Relaxed point defects in Cu2CdGeSe4 (I-42m)

Each is one defect in a periodic cell, named by the atoms that it adds and removes. Nearby atoms may have rearranged, and its site needn't be the most stable one. Unless it was free, the lattice is the bulk crystal's, which may come from another functional.

One Se vacancy (Cd6Cu12Ge6Se23, charge -2), loosely relaxed in r2SCAN:
47
Lattice="2.8868 -8.6605 -5.5411 2.8868 8.6605 -5.5411 8.6605 -2.8868 5.5411" pbc="T T T"
Cu 5.755 -2.844 -8.228
Se 7.135 -4.415 -7.012
Se 10.231 -1.428 -6.999
Se 4.379 4.493 -6.983
Se 4.509 -1.275 -6.94
Cd 8.149 2.372 -6.001
Ge 6.088 0.267 -5.683
Ge 5.753 -5.787 -5.582
Cd 2.928 -2.831 -5.559
Cd 2.898 -8.624 -5.534
Ge 11.542 0.039 -5.505
Cd 8.609 -2.841 -5.424
Cd 2.936 2.848 -5.441
Se 10.07 1.365 -4.128
Se 7.145 4.317 -4.143
Se 7.152 -7.043 -4.034
Se 4.493 -4.423 -4.026
Se 10.229 -4.394 -3.985
Se 12.913 -1.362 -3.985
Se 7.065 -1.302 -3.99
Se 4.514 1.298 -4.035
Se 4.408 7.159 -3.998
Cu 6.14 -8.882 -3.047
Cu 2.658 -5.423 -3.032
Cu 2.901 -0.046 -2.857
Cu 11.433 2.825 -2.818
Cu 5.769 2.908 -2.759
Cu 8.612 5.68 -2.847
Cu 8.682 -5.707 -2.656
Cu 5.844 -2.907 -2.656
Cu 8.672 -0.019 -2.744
Cu 11.589 -2.891 -2.646
Se 1.55 1.526 -1.574
Se 10.047 -7.301 -1.502
Se 4.233 -1.542 -1.517
Se 7.343 1.576 -1.476
Se 9.993 4.229 -1.473
Se 7.202 -4.369 -1.356
Se 10.036 -1.514 -1.447
Ge 2.925 -2.872 0.048
Ge 8.621 -2.928 -0.031
Cd 5.79 0.003 -0.003
Ge 8.653 2.921 0.038
Se 9.952 -4.269 1.509
Se 7.298 -1.559 1.51
Se 10.021 1.595 1.517
Cu 8.654 0.014 2.734

One Ge vacancy (Cd6Cu12Ge5Se24, charge -4), loosely relaxed in r2SCAN:
47
Lattice="2.8868 -8.6605 -5.5411 2.8868 8.6605 -5.5411 8.6605 -2.8868 5.5411" pbc="T T T"
Cd 5.761 0.003 -10.965
Cu 8.603 0.08 -8.265
Cu 5.651 -2.84 -8.24
Se 7.097 -4.416 -7.038
Se 10.187 -1.332 -7.04
Se 4.547 -1.203 -6.985
Se 7.014 1.243 -6.998
Se 4.437 4.423 -7.023
Cd 3.03 -2.752 -5.7
Cd 8.538 2.752 -5.675
Ge 5.763 -5.731 -5.548
Ge 11.533 0 -5.538
Cd 8.509 -2.768 -5.39
Cd 3.008 2.77 -5.376
Se 7.127 -7.114 -4.102
Se 4.437 -4.407 -4.058
Se 10.206 -4.407 -4.089
Se 7.018 -1.219 -4.093
Se 4.525 1.246 -4.079
Se 7.113 4.426 -4.052
Se 12.86 -1.294 -3.991
Se 10.202 1.329 -4.041
Se 4.45 7.082 -3.996
Cu 8.666 -5.761 -2.797
Cu 5.922 -2.868 -2.84
Cu 8.64 -0.119 -2.813
Cu 2.921 0.09 -2.817
Cu 5.681 2.855 -2.824
Cu 11.556 2.874 -2.761
Cu 8.64 5.778 -2.759
Cu 2.978 -5.806 -2.715
Cu 11.6 -2.958 -2.717
Se 4.223 -1.596 -1.566
Se 7.352 1.563 -1.596
Se 9.998 -7.3 -1.478
Se 10.033 -1.565 -1.461
Se 1.514 1.536 -1.452
Se 10.008 4.231 -1.465
Se 7.327 -4.262 -1.45
Cd 5.773 0.009 -0.126
Ge 2.893 -2.878 -0.001
Ge 8.691 -2.906 -0.005
Ge 8.624 2.865 -0.007
Se 10.007 -4.227 1.512
Se 7.308 -1.544 1.463
Se 9.989 1.542 1.466
Cu 8.648 0.002 2.778

One Ge vacancy (Cd6Cu12Ge5Se24, charge -3, atomic moments summing to 0.8 μB), relaxed in r2SCAN:
47
Lattice="2.8868 -8.6605 -5.5411 2.8868 8.6605 -5.5411 8.6605 -2.8868 5.5411" pbc="T T T"
Cd 5.77 0.01 -10.977
Cu 5.627 -2.833 -8.256
Cu 8.612 0.096 -8.264
Se 7.081 -4.398 -7.051
Se 10.192 -1.326 -7.046
Se 4.534 -1.211 -6.97
Se 7.01 1.225 -6.972
Se 4.445 4.414 -7.03
Cd 3.011 -2.77 -5.7
Cd 8.538 2.761 -5.684
Ge 5.767 -5.739 -5.551
Ge 11.54 -0.002 -5.536
Ge 5.765 5.775 -5.528
Cd 8.514 -2.748 -5.43
Cd 3.019 2.757 -5.418
Se 7.128 -7.112 -4.102
Se 4.438 -4.415 -4.067
Se 10.198 -4.399 -4.099
Se 10.205 1.339 -4.054
Se 7.111 4.426 -4.053
Se 12.871 -1.292 -3.991
Se 7.012 -1.237 -4.046
Se 4.523 1.252 -4.026
Se 4.448 7.09 -3.991
Cu 8.67 -5.757 -2.803
Cu 5.896 -2.885 -2.816
Cu 8.646 -0.105 -2.82
Cu 2.911 0.067 -2.8
Cu 5.683 2.87 -2.793
Cu 11.558 2.869 -2.756
Cu 8.64 5.777 -2.763
Cu 3.004 -5.813 -2.707
Cu 11.606 -2.969 -2.73
Se 7.366 1.577 -1.567
Se 9.991 -7.305 -1.489
Se 7.331 -4.262 -1.462
Se 4.211 -1.604 -1.539
Se 10.034 -1.57 -1.487
Se 1.521 1.542 -1.472
Se 10.015 4.238 -1.471
Cd 5.777 0.007 -0.116
Ge 8.684 -2.901 -0.006
Ge 8.644 2.885 -0.005
Se 9.998 -4.234 1.498
Se 7.311 -1.544 1.463
Se 9.998 1.531 1.451
Cu 8.647 0.009 2.774

One interstitial Se atom (Cd6Cu12Ge6Se25, charge -2), loosely relaxed in r2SCAN:
49
Lattice="2.8868 -8.6605 -5.5411 2.8868 8.6605 -5.5411 8.6605 -2.8868 5.5411" pbc="T T T"
Cu 5.836 -2.977 -8.258
Cu 8.662 -0.042 -8.307
Cu 5.849 2.769 -8.346
Se 4.604 4.468 -7.152
Se 4.428 -1.353 -7.147
Se 10.265 -1.36 -7.093
Se 7.123 -4.58 -7.003
Se 7.127 1.258 -6.986
Cd 8.81 -3.062 -5.657
Cd 3.04 2.954 -5.697
Ge 5.735 -0.113 -5.56
Ge 11.594 -0.076 -5.558
Ge 5.801 -5.838 -5.473
Cd 8.514 2.763 -5.296
Se 7.082 -1.519 -4.191
Se 4.362 1.245 -4.179
Se 10.281 1.229 -4.051
Se 11.281 -5.808 -4.042
Se 4.454 -4.455 -4.034
Se 12.864 -1.416 -3.994
Se 7.006 4.481 -3.986
Se 4.431 7.064 -4.005
Se 7.139 -7.114 -3.936
Se 9.626 -4.012 -3.402
Cu 8.614 -0.149 -3.032
Cu 5.663 2.77 -2.899
Cu 5.727 -2.862 -2.707
Cu 2.919 -0.026 -2.716
Cu 11.444 -2.697 -2.551
Cu 8.361 -5.783 -2.356
Se 7.346 1.476 -1.834
Se 10.152 4.12 -1.735
Se 10.005 -7.39 -1.517
Se 4.322 -1.44 -1.392
Se 9.852 -1.365 -1.368
Se 1.561 1.366 -1.285
Se 7.06 -4.192 -1.178
Ge 7.95 3.615 -0.714
Cd 11.582 -5.814 -0.087
Ge 2.924 -2.82 -0.012
Cd 6.004 0.268 0.042
Cd 11.386 5.573 0.047
Ge 8.63 -2.832 0.067
Se 10.083 -4.196 1.425
Se 7.344 -1.472 1.543
Se 10.337 1.181 1.647
Cu 8.831 -5.871 2.577
Cu 5.854 -2.919 2.713
Cu 8.826 -0.186 2.897

One interstitial Se atom (Cd6Cu12Ge6Se25, charge -1, atomic moments summing to 0.8 μB), loosely relaxed in r2SCAN:
49
Lattice="2.8868 -8.6605 -5.5411 2.8868 8.6605 -5.5411 8.6605 -2.8868 5.5411" pbc="T T T"
Cu 5.848 -3.023 -8.256
Cu 8.649 -0.06 -8.329
Cu 5.818 2.777 -8.313
Se 4.489 -1.369 -7.059
Se 10.26 -1.357 -7.111
Se 4.54 4.445 -7.132
Se 7.136 -4.581 -6.986
Se 7.13 1.255 -6.995
Cd 8.78 -2.997 -5.639
Cd 2.915 -2.924 -5.589
Ge 11.572 -0.074 -5.564
Cd 3.043 2.896 -5.65
Ge 5.765 -5.833 -5.485
Ge 5.774 -0.077 -5.511
Cd 8.519 2.769 -5.321
Se 7.113 -1.461 -4.125
Se 10.278 1.242 -4.053
Se 4.414 1.262 -4.101
Se 7.114 -7.132 -3.984
Se 11.519 -5.576 -3.998
Se 4.433 -4.472 -4.025
Se 12.878 -1.411 -4.027
Se 7.026 4.483 -3.988
Se 4.401 7.052 -4.031
Se 9.625 -4.031 -3.39
Cu 8.659 -0.115 -2.929
Cu 5.757 2.772 -2.817
Cu 5.741 -2.883 -2.744
Cu 2.881 -0.014 -2.745
Cu 11.507 -2.783 -2.606
Cu 8.374 -5.83 -2.418
Se 10.106 4.163 -1.789
Se 7.386 1.46 -1.676
Se 9.999 -7.379 -1.502
Se 4.247 -1.515 -1.46
Se 9.924 -1.443 -1.402
Se 1.547 1.385 -1.326
Se 7.067 -4.211 -1.23
Ge 7.946 3.663 -0.714
Ge 2.886 -2.866 -0.009
Ge 8.618 -2.865 0.042
Cd 5.837 0.139 -0.045
Cd 11.386 5.569 -0.005
Se 10.053 -4.201 1.426
Se 7.363 -1.439 1.474
Se 10.288 1.177 1.65
Cu 8.803 -5.856 2.598
Cu 5.859 -2.852 2.65
Cu 8.758 -0.133 2.921

One interstitial Cd atom (Cd7Cu12Ge6Se24, charge +2), relaxed in r2SCAN:
49
Lattice="2.8868 -8.6605 -5.5411 2.8868 8.6605 -5.5411 8.6605 -2.8868 5.5411" pbc="T T T"
Cu 5.849 -2.845 -8.261
Cu 8.668 -0.036 -8.275
Cu 5.765 2.871 -8.291
Se 7.133 1.332 -7.051
Se 7.165 -4.422 -7.031
Se 4.499 -1.312 -7.011
Se 10.224 -1.339 -7.029
Se 4.387 4.368 -7.041
Ge 5.799 -5.716 -5.568
Cd 2.938 -8.591 -5.511
Cd 2.995 -2.8 -5.452
Cd 8.629 -2.83 -5.501
Ge 5.814 0.037 -5.52
Ge 11.504 -0.035 -5.471
Cd 2.896 2.831 -5.497
Cd 8.647 2.869 -5.519
Ge 5.703 5.69 -5.543
Se 7.098 -7.132 -4.053
Se 4.465 7.121 -4.064
Se 4.459 -4.489 -4.028
Se 10.294 -4.36 -4.048
Se 7.123 -1.273 -3.996
Se 12.882 -1.339 -4.016
Se 10.201 1.336 -4.009
Se 4.508 1.36 -4.008
Se 7.117 4.453 -4.038
Cu 5.822 -2.906 -2.857
Cu 2.905 0.046 -2.832
Cu 11.598 -2.859 -2.68
Cu 8.643 0.055 -2.688
Cu 5.842 2.891 -2.712
Cu 8.633 -5.694 -2.647
Se 4.051 -1.746 -1.689
Se 10.153 4.327 -1.629
Se 7.282 -4.176 -1.472
Se 9.999 -1.53 -1.501
Se 1.625 1.558 -1.507
Se 7.375 1.614 -1.394
Se 10.02 -7.288 -1.333
Cd 5.4 -0.346 -0.111
Ge 8.859 3.102 -0.099
Ge 8.687 -2.863 -0.033
Cd 7.101 1.37 1.356
Se 9.992 -4.166 1.485
Se 7.304 -1.522 1.472
Se 10.068 1.655 1.49
Cu 8.742 -5.804 2.712
Cu 5.759 -2.866 2.775
Cu 8.75 0.034 2.87

One interstitial Cd atom (Cd7Cu12Ge6Se24, charge +1, atomic moments summing to 0.7 μB), loosely relaxed in r2SCAN:
49
Lattice="2.8868 -8.6605 -5.5411 2.8868 8.6605 -5.5411 8.6605 -2.8868 5.5411" pbc="T T T"
Cu 5.876 -2.874 -8.269
Cu 8.67 -0.032 -8.273
Cu 5.759 2.864 -8.29
Se 7.175 -4.435 -7
Se 10.2 -1.351 -7.012
Se 4.516 -1.314 -7.046
Se 7.132 1.337 -7.034
Se 4.364 4.357 -7.037
Cd 2.897 -8.618 -5.533
Ge 5.811 -5.74 -5.544
Cd 8.627 -2.851 -5.459
Cd 3.029 -2.815 -5.494
Ge 5.799 0.029 -5.524
Ge 11.49 -0.044 -5.464
Cd 8.617 2.873 -5.471
Ge 5.681 5.691 -5.544
Se 4.451 7.124 -4.061
Se 7.118 -7.147 -4.04
Se 4.455 -4.49 -4.03
Se 10.212 -4.344 -3.972
Se 12.873 -1.354 -4.011
Se 7.109 -1.277 -3.998
Se 10.205 1.34 -3.998
Se 4.488 1.355 -4.027
Se 7.078 4.465 -4.017
Cu 5.83 -2.915 -2.843
Cu 2.911 0.023 -2.835
Cu 11.582 -2.882 -2.677
Cu 8.646 0.047 -2.687
Cu 5.823 2.866 -2.704
Cu 8.622 -5.682 -2.645
Se 10.217 4.438 -1.793
Se 4.056 -1.752 -1.662
Se 9.992 -1.536 -1.499
Se 1.644 1.523 -1.468
Se 7.259 -4.189 -1.43
Se 7.329 1.559 -1.42
Se 10.008 -7.304 -1.314
Cd 5.468 -0.244 -0.215
Ge 8.927 3.167 -0.146
Ge 8.675 -2.855 -0.024
Cd 11.505 -0.051 0.075
Se 10.041 -4.179 1.428
Se 7.303 -1.466 1.442
Cd 7.189 1.434 1.361
Se 10.088 1.578 1.58
Cu 8.781 -5.791 2.671
Cu 5.743 -2.796 2.705
Cu 8.756 0.003 2.931

One interstitial Ge atom (Cd6Cu12Ge7Se24, charge +2), loosely relaxed in r2SCAN:
49
Lattice="2.8868 -8.6605 -5.5411 2.8868 8.6605 -5.5411 8.6605 -2.8868 5.5411" pbc="T T T"
Cu 5.756 -2.905 -8.276
Cu 8.626 0.022 -8.218
Se 4.476 -1.308 -7.057
Se 4.41 4.411 -7.096
Se 7.096 -4.465 -7.037
Se 7.118 1.386 -6.999
Se 10.184 -1.378 -6.791
Ge 5.723 -5.765 -5.565
Cd 2.917 -2.858 -5.563
Cd 2.915 -8.549 -5.511
Ge 5.783 0.015 -5.535
Cd 8.518 -3.02 -5.368
Se 7.125 -7.063 -4.075
Se 4.439 -4.435 -4.058
Se 4.463 1.359 -4.061
Se 10.238 -4.458 -3.999
Se 7.116 -1.27 -4.004
Se 12.879 -1.323 -3.986
Se 10.253 1.369 -4.03
Se 7.06 4.434 -4.044
Se 4.4 7.083 -4.042
Cu 2.898 -5.765 -2.775
Cu 5.804 -2.888 -2.837
Cu 2.932 -0.016 -2.821
Cu 8.741 -0.01 -2.781
Cu 8.667 -5.786 -2.738
Cu 11.55 -2.899 -2.74
Cu 5.755 2.871 -2.738
Cu 8.723 5.722 -2.674
Se 4.25 -1.57 -1.574
Se 7.468 1.658 -1.605
Se 10.02 -7.33 -1.512
Se 7.331 -4.208 -1.529
Se 10.008 -1.562 -1.495
Se 1.585 1.53 -1.543
Se 10.087 4.241 -1.435
Cd 5.911 0.162 -0.224
Ge 2.83 -2.908 -0.1
Cd 5.839 -5.742 0.008
Ge 8.698 -2.924 -0.029
Cd 11.533 0.003 0.013
Ge 8.704 2.931 0.034
Ge 8.756 -8.58 0.075
Se 10.016 -4.218 1.48
Se 7.384 -1.546 1.461
Se 9.997 1.562 1.504
Ge 4.457 -1.353 1.644
Cu 8.684 -5.743 2.766
Cu 8.679 -0.004 2.787

One interstitial Ge atom (Cd6Cu12Ge7Se24, charge +1, atomic moments summing to 0.7 μB), relaxed in r2SCAN:
49
Lattice="2.8868 -8.6605 -5.5411 2.8868 8.6605 -5.5411 8.6605 -2.8868 5.5411" pbc="T T T"
Cu 5.705 -2.903 -8.224
Cu 8.589 -0.015 -8.216
Se 7.089 -4.463 -7.044
Se 4.435 -1.294 -7.016
Se 7.112 1.398 -7.005
Se 4.497 4.512 -7.007
Se 10.183 -1.385 -6.786
Ge 5.712 -5.768 -5.562
Cd 2.902 -2.886 -5.55
Cd 2.911 2.942 -5.565
Cd 2.896 -8.538 -5.505
Ge 5.785 0.027 -5.531
Cd 8.529 -3.028 -5.387
Se 7.117 -7.112 -4.11
Se 4.43 -4.423 -4.051
Se 4.457 1.377 -4.076
Se 10.239 -4.465 -4
Se 7.139 -1.264 -4.023
Se 12.882 -1.302 -3.97
Se 10.277 1.378 -4.009
Se 7.113 4.311 -4.021
Se 4.277 7.136 -3.976
Cu 5.832 -2.903 -2.857
Cu 2.912 0.013 -2.852
Cu 8.658 -5.829 -2.781
Cu 11.542 -2.886 -2.75
Cu 8.747 -0.002 -2.776
Cu 2.879 -5.721 -2.748
Cu 5.748 2.853 -2.717
Cu 8.648 5.682 -2.705
Se 4.278 -1.54 -1.679
Se 7.358 -4.23 -1.554
Se 1.566 1.53 -1.556
Se 7.47 1.645 -1.58
Se 10.017 -7.352 -1.517
Se 10.02 -1.547 -1.491
Se 10.082 4.248 -1.448
Cd 5.913 0.094 -0.275
Cd 5.867 -5.762 0.005
Ge 8.709 -2.932 -0.03
Ge 2.951 -2.781 0.032
Ge 8.717 2.932 0.034
Ge 8.743 -8.589 0.08
Se 7.353 -1.581 1.436
Se 10.031 -4.231 1.471
Se 9.991 1.55 1.511
Ge 4.452 -1.318 1.609
Cu 8.727 -5.742 2.787
Cu 8.656 -0.034 2.753

Se in place of one Cu atom (Cd6Cu11Ge6Se25, charge +3), loosely relaxed in r2SCAN:
48
Lattice="2.8868 -8.6605 -5.5411 2.8868 8.6605 -5.5411 8.6605 -2.8868 5.5411" pbc="T T T"
Cu 5.798 -2.871 -8.352
Se 5.184 2.612 -7.765
Se 7.187 -4.392 -7.125
Se 4.464 -1.344 -7.073
Se 10.267 -1.327 -7.065
Se 7.266 1.152 -7.017
Se 4.009 4.73 -6.817
Ge 5.858 -5.693 -5.608
Cd 8.687 -2.85 -5.569
Cd 3.003 -2.902 -5.485
Ge 5.811 -0.073 -5.524
Cd 2.835 2.757 -5.355
Se 7.182 -7.08 -4.138
Se 4.539 -4.506 -4.112
Se 10.162 -4.481 -4.077
Se 12.684 -1.49 -4.103
Se 7.111 4.469 -4.095
Se 7.148 -1.362 -4.016
Se 4.545 1.292 -3.993
Se 10.176 1.342 -4.039
Se 4.478 7.145 -4.042
Cu 5.936 -8.674 -2.891
Cu 5.837 -2.972 -2.833
Cu 2.91 0.004 -2.766
Cu 5.833 2.924 -2.778
Cu 8.673 -5.802 -2.749
Cu 11.416 -3.017 -2.694
Cu 8.659 -0.014 -2.737
Se 4.252 -1.604 -1.588
Se 1.614 1.598 -1.55
Se 10.058 -7.299 -1.482
Se 7.349 -4.252 -1.515
Se 9.988 -1.554 -1.456
Se 7.359 1.578 -1.532
Se 9.97 4.335 -1.454
Ge 8.632 -8.556 -0.051
Cd 5.793 -0.024 -0.077
Cd 5.781 -5.747 -0.018
Ge 8.659 -2.908 -0.005
Ge 2.905 -2.815 -0.02
Cd 0.127 0.068 -0.027
Ge 8.677 2.905 -0.007
Se 10.026 -4.201 1.469
Se 7.339 -1.552 1.467
Se 9.956 1.586 1.55
Cu 8.51 -5.619 2.644
Cu 5.78 -2.874 2.711
Cu 8.649 -0.026 2.763

Se in place of one Cu atom (Cd6Cu11Ge6Se25, charge +1), relaxed in r2SCAN:
48
Lattice="2.8868 -8.6605 -5.5411 2.8868 8.6605 -5.5411 8.6605 -2.8868 5.5411" pbc="T T T"
Cu 5.745 -2.905 -8.303
Se 7.079 -4.474 -7.068
Se 4.395 -1.365 -7.068
Se 10.193 -1.419 -7.102
Se 4.32 4.585 -6.992
Se 7.391 1.039 -6.835
Ge 5.761 -5.826 -5.598
Cd 8.655 -2.94 -5.562
Cd 14.294 -2.817 -5.553
Ge 11.467 -0.068 -5.568
Ge 5.734 -0.107 -5.508
Se 4.623 -4.182 -4.17
Se 10.192 -4.503 -4.066
Se 12.776 -1.307 -4.07
Se 4.457 1.321 -4.063
Se 10.209 1.331 -4.066
Se 4.325 7.15 -4.074
Se 7.076 -7.089 -4.042
Se 7.166 -1.34 -4.032
Se 7.016 4.475 -4.018
Cu 5.844 -8.779 -2.907
Cu 11.537 -2.94 -2.857
Cu 8.649 -5.803 -2.761
Cu 2.888 0.013 -2.777
Cu 8.7 0.001 -2.764
Cu 5.772 2.858 -2.753
Cu 5.902 -2.783 -2.662
Se 3.452 -5.405 -2.26
Se 9.933 -7.408 -1.529
Se 7.351 -4.244 -1.48
Se 9.997 -1.605 -1.543
Se 4.213 -1.536 -1.497
Se 1.515 1.524 -1.522
Se 7.325 1.523 -1.524
Se 9.977 4.182 -1.524
Cd 11.389 -5.772 -0.091
Ge 8.649 -2.866 -0.009
Ge 2.857 -2.784 0.046
Cd 11.487 -0.082 0.009
Cd 5.769 0.02 0.011
Ge 8.644 2.852 -0.02
Cd 5.763 -5.668 0.087
Se 9.992 -4.183 1.489
Se 7.314 -1.559 1.488
Se 9.987 1.533 1.48
Cu 8.608 -5.739 2.679
Cu 5.787 -2.937 2.734
Cu 8.662 -0.014 2.759

Cu in place of one Se atom (Cd6Cu13Ge6Se23, charge +1), relaxed in r2SCAN:
48
Lattice="2.8868 -8.6605 -5.5411 2.8868 8.6605 -5.5411 8.6605 -2.8868 5.5411" pbc="T T T"
Cu 5.741 -2.875 -8.265
Cu 7.05 1.28 -7.363
Se 7.102 -4.454 -7.036
Se 10.185 -1.36 -6.995
Se 4.472 -1.332 -6.977
Se 4.419 4.421 -6.999
Cd 8.548 2.763 -5.69
Ge 5.782 -5.806 -5.564
Ge 5.894 0.128 -5.638
Cd 2.89 -2.887 -5.488
Cd 8.608 -2.907 -5.469
Ge 11.539 0.01 -5.522
Cd 2.859 2.84 -5.474
Se 7.097 -1.272 -4.058
Se 4.488 1.323 -4.059
Se 10.165 1.337 -4.068
Se 7.114 4.4 -4.091
Se 7.149 -7.053 -4.006
Se 4.512 -4.457 -4.006
Se 10.251 -4.407 -4.024
Se 12.872 -1.361 -4.002
Se 4.427 7.108 -4.008
Cu 5.963 -8.757 -2.953
Cu 2.781 -5.594 -2.945
Cu 5.827 -2.843 -2.773
Cu 2.898 0.004 -2.799
Cu 5.775 2.891 -2.769
Cu 11.52 2.852 -2.76
Cu 8.616 5.75 -2.771
Cu 8.726 -5.712 -2.731
Cu 11.57 -2.91 -2.655
Cu 8.656 -0.007 -2.75
Se 9.996 -7.334 -1.475
Se 7.302 -4.23 -1.501
Se 9.966 -1.572 -1.467
Se 4.226 -1.545 -1.517
Se 1.553 1.534 -1.516
Se 7.323 1.561 -1.492
Se 9.977 4.21 -1.491
Ge 2.909 -2.878 -0.005
Ge 8.634 -2.903 0.029
Cd 5.795 -0.006 0.005
Ge 8.654 2.882 0.021
Cd 11.54 5.766 -0.01
Se 9.97 -4.231 1.528
Se 7.312 -1.565 1.524
Se 9.986 1.557 1.52
Cu 8.65 -0.004 2.786

Cu in place of one Se atom (Cd6Cu13Ge6Se23, charge -1), loosely relaxed in r2SCAN:
48
Lattice="2.8868 -8.6605 -5.5411 2.8868 8.6605 -5.5411 8.6605 -2.8868 5.5411" pbc="T T T"
Cd 5.835 -0.041 -10.989
Cu 5.748 -2.878 -8.302
Cu 6.572 1.097 -7.643
Se 7.133 -4.465 -7.098
Se 10.218 -1.381 -7.02
Se 4.418 4.506 -6.95
Se 4.262 -1.584 -6.947
Cd 8.473 2.25 -6.302
Ge 5.689 0.013 -5.753
Ge 5.797 -5.775 -5.582
Cd 8.587 -2.871 -5.51
Ge 11.603 -0.079 -5.451
Cd 2.892 2.838 -5.499
Se 10.18 1.35 -4.154
Se 7.204 4.262 -4.249
Se 7.179 -7.079 -4.106
Se 7.05 -1.267 -4.102
Se 4.42 1.28 -4.053
Se 4.571 -4.357 -4.045
Se 10.197 -4.416 -4.038
Se 13.062 -1.428 -3.751
Se 4.517 7.191 -3.842
Cu 2.842 -5.402 -2.91
Cu 8.684 0.009 -2.852
Cu 5.798 2.889 -2.858
Cu 8.563 5.673 -2.851
Cu 11.46 2.831 -2.759
Cu 8.643 -5.718 -2.707
Cu 5.876 -2.8 -2.669
Cu 2.856 0.004 -2.75
Cu 5.903 -8.467 -2.608
Cu 11.543 -2.973 -2.634
Se 7.361 1.571 -1.55
Se 9.953 -7.371 -1.495
Se 4.209 -1.526 -1.496
Se 9.98 -1.535 -1.504
Se 1.513 1.56 -1.49
Se 7.299 -4.235 -1.416
Se 9.993 4.258 -1.449
Cd 5.835 0.011 -0.054
Ge 8.641 -2.88 0.001
Ge 8.637 2.905 0.003
Cd 11.382 -5.882 0.117
Ge 2.96 -2.859 0.097
Se 7.293 -1.563 1.505
Se 9.985 1.559 1.473
Se 9.921 -4.21 1.552
Cu 8.635 0.015 2.75

Cu in place of one Se atom (Cd6Cu13Ge6Se23, charge -3), relaxed in r2SCAN:
48
Lattice="2.8868 -8.6605 -5.5411 2.8868 8.6605 -5.5411 8.6605 -2.8868 5.5411" pbc="T T T"
Se 7.143 -1.18 -9.234
Cu 5.652 -2.8 -8.195
Cu 6.581 0.786 -7.766
Se 7.14 -4.403 -7.147
Se 10.184 -1.375 -7.105
Se 4.461 4.449 -7.076
Se 4.184 -1.523 -6.805
Cd 8.147 2.361 -6.411
Ge 5.797 -0.01 -5.665
Ge 5.818 -5.726 -5.606
Cd 8.613 -2.837 -5.559
Cd 2.973 2.884 -5.538
Ge 11.485 -0.078 -5.359
Ge 5.751 5.761 -5.303
Se 9.943 1.498 -4.27
Se 7.297 4.149 -4.267
Se 7.264 -6.999 -4.145
Se 4.564 -4.315 -4.111
Se 10.263 -4.34 -4.048
Se 7.093 -1.361 -4.009
Se 4.422 1.28 -4.028
Se 13.219 -1.425 -3.733
Cu 5.813 2.894 -2.858
Cu 8.562 5.657 -2.881
Cu 8.692 0.036 -2.85
Cu 11.407 2.751 -2.821
Cu 6.013 -8.409 -2.721
Cu 8.737 -5.661 -2.734
Cu 3.16 -5.567 -2.699
Cu 2.919 -0.072 -2.73
Cu 5.9 -2.92 -2.649
Cu 11.623 -2.872 -2.625
Se 9.898 -7.414 -1.492
Se 4.219 -1.635 -1.463
Se 10 -1.49 -1.496
Se 1.574 1.566 -1.537
Se 7.341 1.563 -1.501
Se 9.984 4.22 -1.484
Se 7.337 -4.306 -1.368
Cd 5.788 -0.049 -0.098
Ge 8.662 -2.882 -0.007
Ge 8.648 2.905 0.021
Cd 11.28 -5.914 0.118
Se 7.294 -1.563 1.485
Se 10.005 1.566 1.493
Se 9.9 -4.204 1.601
Cu 8.625 0.002 2.768
Cd 8.657 -2.855 5.51

Cu in place of one Se atom (Cd6Cu13Ge6Se23, charge -2, atomic moments summing to 0.7 μB), loosely relaxed in r2SCAN:
48
Lattice="2.8868 -8.6605 -5.5411 2.8868 8.6605 -5.5411 8.6605 -2.8868 5.5411" pbc="T T T"
Se 7.143 -1.209 -9.195
Cu 5.659 -2.845 -8.188
Cu 6.63 0.818 -7.771
Se 7.14 -4.433 -7.122
Se 10.226 -1.401 -7.045
Se 4.435 4.492 -7.028
Se 4.195 -1.535 -6.832
Cd 8.157 2.388 -6.354
Ge 5.771 -0.014 -5.71
Ge 5.81 -5.754 -5.594
Cd 2.888 -8.642 -5.541
Cd 8.611 -2.87 -5.536
Cd 2.941 2.879 -5.545
Ge 11.536 -0.06 -5.386
Ge 5.783 5.838 -5.35
Se 10.007 1.449 -4.258
Se 7.262 4.222 -4.256
Se 7.251 -7.019 -4.125
Se 4.542 -4.38 -4.069
Se 7.087 -1.314 -4.063
Se 4.447 1.287 -4.07
Se 10.246 -4.373 -4.039
Se 13.139 -1.41 -3.749
Cu 5.818 2.899 -2.865
Cu 8.592 5.66 -2.868
Cu 2.899 -0.034 -2.774
Cu 8.694 0.029 -2.848
Cu 11.418 2.757 -2.82
Cu 6.061 -8.489 -2.729
Cu 8.722 -5.68 -2.711
Cu 3.061 -5.553 -2.666
Cu 5.885 -2.88 -2.717
Cu 11.597 -2.904 -2.633
Se 9.933 -7.396 -1.479
Se 4.237 -1.581 -1.52
Se 9.987 -1.517 -1.499
Se 1.562 1.553 -1.525
Se 7.349 1.568 -1.516
Se 9.997 4.215 -1.474
Se 7.305 -4.274 -1.416
Cd 5.806 -0.034 -0.096
Ge 8.635 -2.882 -0.01
Ge 8.651 2.901 0.019
Cd 11.316 -5.907 0.154
Se 7.296 -1.552 1.493
Se 10.001 1.557 1.491
Se 9.887 -4.203 1.581
Cu 8.64 0.006 2.772
